Relaxed structures: NiSb3 with Cu on 2 of 8 Ni sites and In on 5 of 24 Sb sites

The cell and atoms relaxed within their starting symmetry. The learned potential PET-MAD chose the sites of any additives.

The crystal (Cu2In5Ni6Sb19), relaxed in r2SCAN:
32
Lattice="9.1689 -0.005 0.0062 -0.005 9.1823 0.0037 0.0063 0.0036 9.2612" pbc="T T T"
Sb 3.161 1.47 0.049
Sb 6.124 1.465 0.006
Sb 3.161 7.728 0.035
Sb 0.048 3.095 1.487
Sb 5.97 4.592 1.528
Sb 0.042 6.078 1.5
In 3.107 4.593 2.033
Ni 2.286 2.192 2.283
Ni 6.883 2.299 2.32
Ni 6.876 6.878 2.31
Ni 2.279 6.993 2.264
Sb 1.392 9.18 3.085
Sb 7.669 9.174 3.13
Sb 4.565 1.496 3.183
Sb 4.555 7.645 3.206
In 1.521 3.091 4.589
Sb 7.677 3.155 4.643
In 1.527 6.134 4.601
Sb 7.663 6.052 4.665
Sb 1.372 9.181 6.019
Sb 4.632 1.478 6.087
In 4.628 7.625 6.118
Sb 7.653 9.163 6.151
Cu 2.273 2.184 7
Ni 6.895 2.324 6.963
Ni 6.95 6.856 7.01
Cu 2.219 7.016 7.031
In 3.134 4.618 7.07
Sb 5.977 4.609 7.748
Sb 0.004 3.127 7.832
Sb 0.008 6.053 7.869
Sb 6.116 7.722 9.258
